Relaxed crystal structures

CrSi2O7 (C2), relaxed in r2SCAN:
{"group": "C2", "cell": {"a": 8.8, "b": 5.003, "c": 7.935, "beta": 117.95}, "sites": [["Cr", "2b", 0, 0.7, 0.5], ["Si", "4c", 0.3642, -0.025, 0.0741], ["O", "2a", 0, 0.5528, 0], ["O", "4c", 0.1998, 0.1713, -0.018], ["O", "4c", 0.4583, -0.0005, 0.3051], ["O", "4c", 0.6592, 0.3838, 0.5493]]}

PbSi9O20 (I-4), relaxed in r2SCAN:
{"group": "I-4", "cell": {"a": 11.162, "c": 7.443}, "sites": [["Pb", "2a", 0, 0, 0], ["Si", "2d", 0, 0.5, 0.75], ["Si", "8g", 0.3963, 0.8029, -0.011], ["Si", "8g", 0.1103, 0.2085, 0.2763], ["O", "8g", 0.121, 0.0877, 0.1564], ["O", "8g", 0.4714, 0.8854, 0.1258], ["O", "8g", 0.2946, 0.7256, 0.0918], ["O", "8g", 0.4866, 0.7109, 0.8893], ["O", "8g", 0.329, 0.8865, 0.8438]]}

PbSi17O36 (I-4), relaxed in r2SCAN:
{"group": "I-4", "cell": {"a": 14.892, "c": 7.389}, "sites": [["Pb", "2a", 0, 0, 0], ["Si", "2c", 0, 0.5, 0.25], ["Si", "8g", 0.3327, -0.0013, -0.0002], ["Si", "8g", 0.333, 0.3325, 0.0189], ["Si", "8g", 0.0084, 0.1724, 0.2681], ["Si", "8g", 0.3278, 0.166, 0.2572], ["O", "8g", 0.0604, 0.0932, 0.16], ["O", "8g", 0.3556, 0.085, 0.1233], ["O", "8g", 0.3055, 0.9145, 0.1253], ["O", "8g", 0.4178, 0.9704, 0.8782], ["O", "8g", 0.2508, 0.0238, 0.8669], ["O", "8g", 0.366, 0.4188, 0.1347], ["O", "8g", 0.2944, 0.2535, 0.1467], ["O", "8g", 0.4187, 0.291, 0.9127], ["O", "8g", 0.2538, 0.3657, 0.8857]]}

CrSi11O25 (P1), relaxed in r2SCAN:
{"group": "P1", "cell": {"a": 10.052, "b": 10.002, "c": 7.461, "alpha": 70.23, "beta": 110.26, "gamma": 119.88}, "sites": [["Cr", "1a", 0.3459, 0.3197, 0.5304], ["Si", "1a", 0.1701, 0.3135, 0.0919], ["Si", "1a", 0.6802, 0.3171, 0.0725], ["Si", "1a", 0.1668, 0.799, 0.0822], ["Si", "1a", 0.6814, 0.8203, 0.036], ["Si", "1a", 0.313, 0.1632, 0.968], ["Si", "1a", 0.8087, 0.1818, 0.9005], ["Si", "1a", 0.3181, 0.6674, 0.9262], ["Si", "1a", 0.8092, 0.6728, 0.8756], ["Si", "1a", 0.8274, 0.3976, 0.4875], ["Si", "1a", 0.8345, 0.705, 0.464], ["Si", "1a", 0.131, 0.6864, 0.5064], ["O", "1a", 0.2761, -0.0184, 0.0055], ["O", "1a", 0.7704, 0.0005, -0.0697], ["O", "1a", 0.2864, 0.4841, -0.0083], ["O", "1a", 0.7599, 0.4861, -0.0654], ["O", "1a", -0.0096, 0.2805, -0.0033], ["O", "1a", 0.4964, 0.2672, 0.0451], ["O", "1a", -0.016, 0.7641, -0.0011], ["O", "1a", 0.4989, 0.7755, 0.0104], ["O", "1a", 0.2086, 0.1807, 0.0735], ["O", "1a", 0.6988, 0.1905, 0.0067], ["O", "1a", 0.2041, 0.6889, 0.0108], ["O", "1a", 0.6907, 0.7081, -0.0677], ["O", "1a", 0.1972, 0.308, 0.3226], ["O", "1a", 0.2636, 0.2286, 0.734], ["O", "1a", 0.4604, 0.4968, 0.5373], ["O", "1a", 0.4412, 0.2369, 0.525], ["O", "1a", 0.0236, 0.7701, 0.4933], ["O", "1a", 0.0178, 0.4985, 0.523], ["O", "1a", 0.7549, 0.5198, 0.4547], ["O", "1a", 0.7643, 0.3225, 0.2982], ["O", "1a", 0.7645, 0.7994, 0.265], ["O", "1a", 0.2049, 0.7607, 0.3166], ["O", "1a", 0.7793, 0.2566, 0.6711], ["O", "1a", 0.8041, 0.7312, 0.6451], ["O", "1a", 0.2767, 0.7162, 0.6915]]}

V2Si4O13 (P1), relaxed in r2SCAN:
{"group": "P1", "cell": {"a": 4.949, "b": 10.097, "c": 7.572, "alpha": 69.62, "beta": 107.59, "gamma": 120.07}, "sites": [["V", "1a", 0.634, 0.2025, 0.5], ["V", "1a", 0.4291, 0.8391, 0.5576], ["Si", "1a", 0.2054, 0.2671, 0.0887], ["Si", "1a", 0.214, 0.7767, 0.1347], ["Si", "1a", 0.4998, 0.1376, 0.932], ["Si", "1a", 0.5068, 0.6368, 0.9976], ["O", "1a", 0.3773, -0.0503, -0.0019], ["O", "1a", 0.4128, 0.4542, 0.0298], ["O", "1a", -0.1642, 0.2231, 0.0603], ["O", "1a", -0.1558, 0.723, 0.1224], ["O", "1a", 0.248, 0.1842, -0.0427], ["O", "1a", 0.2463, 0.6533, 0.063], ["O", "1a", 0.3203, 0.1975, 0.3104], ["O", "1a", 0.3905, 0.7818, 0.3529], ["O", "1a", 0.5386, 0.1953, 0.71], ["O", "1a", 0.5329, 0.7213, 0.7732], ["O", "1a", 0.7114, 1.04, 0.5359], ["O", "1a", 0.9435, 0.3577, 0.4495], ["O", "1a", 0.1062, 0.8327, 0.5621]]}

CrSi11O25 (C2), relaxed in r2SCAN:
{"group": "C2", "cell": {"a": 8.795, "b": 4.972, "c": 51.388, "beta": 93.75}, "sites": [["Cr", "4c", 0.8206, 0.116, 0.2298], ["Si", "4c", 0.3392, -0.0013, 0.01], ["Si", "4c", 0.0549, 0.0001, 0.0901], ["Si", "4c", 0.3768, 0.0005, 0.0701], ["Si", "4c", 0.7671, -0.0253, 0.171], ["Si", "4c", 0.0873, -0.0276, 0.1507], ["Si", "4c", 0.5534, -0.0105, 0.3093], ["Si", "4c", 0.8738, -0.0089, 0.2891], ["Si", "4c", 0.2655, 0.0136, 0.3899], ["Si", "4c", 0.5873, 0.0132, 0.3699], ["Si", "4c", 0.9815, 0.0125, 0.47], ["Si", "4c", 0.3032, 0.0125, 0.4499], ["O", "2a", 0, 0.597, 0], ["O", "4c", 0.221, 0.2467, 0.0075], ["O", "4c", 0.3576, 0.9046, 0.0401], ["O", "4c", 0.2162, 0.0982, 0.0802], ["O", "4c", 0.9378, 0.2498, 0.0877], ["O", "4c", 0.4942, 0.25, 0.0723], ["O", "4c", 0.0727, 0.903, 0.12], ["O", "4c", 0.9256, 0.0741, 0.1601], ["O", "4c", 0.6396, 0.2049, 0.1665], ["O", "4c", 0.2136, 0.2041, 0.156], ["O", "4c", 0.7902, 0.9148, 0.2022], ["O", "4c", 0.852, 0.924, 0.2581], ["O", "4c", 0.9609, 0.3024, 0.2263], ["O", "4c", 0.6792, 0.3015, 0.2328], ["O", "4c", 0.7146, 0.0911, 0.2997], ["O", "4c", 0.4281, 0.2238, 0.3047], ["O", "4c", 0.9997, 0.2245, 0.2933], ["O", "4c", 0.5696, 0.9159, 0.3399], ["O", "4c", 0.4261, 0.1114, 0.3797], ["O", "4c", 0.148, 0.263, 0.3876], ["O", "4c", 0.7044, 0.2628, 0.3722], ["O", "4c", 0.2847, 0.9178, 0.4199], ["O", "4c", 0.1423, 0.1108, 0.4599], ["O", "4c", 0.8635, 0.2609, 0.4675], ["O", "4c", 0.4212, 0.2609, 0.4524], ["O", "2b", 0, 0.9179, 0.5]]}

CrSi11O25 (P2), relaxed in r2SCAN:
{"group": "P2", "cell": {"a": 7.311, "b": 6.816, "c": 11.558, "beta": 107.39}, "sites": [["Cr", "1a", 0, 0.0344, 0], ["Si", "2e", 0.3168, 0.0002, 0.6496], ["Si", "1c", 0.5, 0.4683, 0], ["Si", "2e", 0.823, 0.5062, 0.6696], ["Si", "2e", 0.3426, 0.215, 0.1846], ["Si", "1b", 0, 0.2655, 0.5], ["Si", "2e", 0.1837, 0.7498, 0.8308], ["Si", "1d", 0.5, 0.7458, 0.5], ["O", "1a", 0, 0.2626, 0], ["O", "2e", 0.2316, 0.0196, 0.1194], ["O", "2e", 0.1085, 0.9239, 0.9017], ["O", "2e", 0.4923, 0.1505, 0.6951], ["O", "2e", 0.1226, 0.1267, 0.6084], ["O", "2e", 0.3423, 0.8778, 0.5363], ["O", "2e", 0.3126, 0.8517, 0.7569], ["O", "2e", 0.683, 0.5999, 0.0725], ["O", "2e", 0.5643, 0.3328, 0.905], ["O", "2e", 0.0003, 0.6479, 0.7365], ["O", "2e", 0.6203, 0.6194, 0.6164], ["O", "2e", 0.8653, 0.4007, 0.5549], ["O", "2e", 0.8024, 0.3528, 0.7705]]}
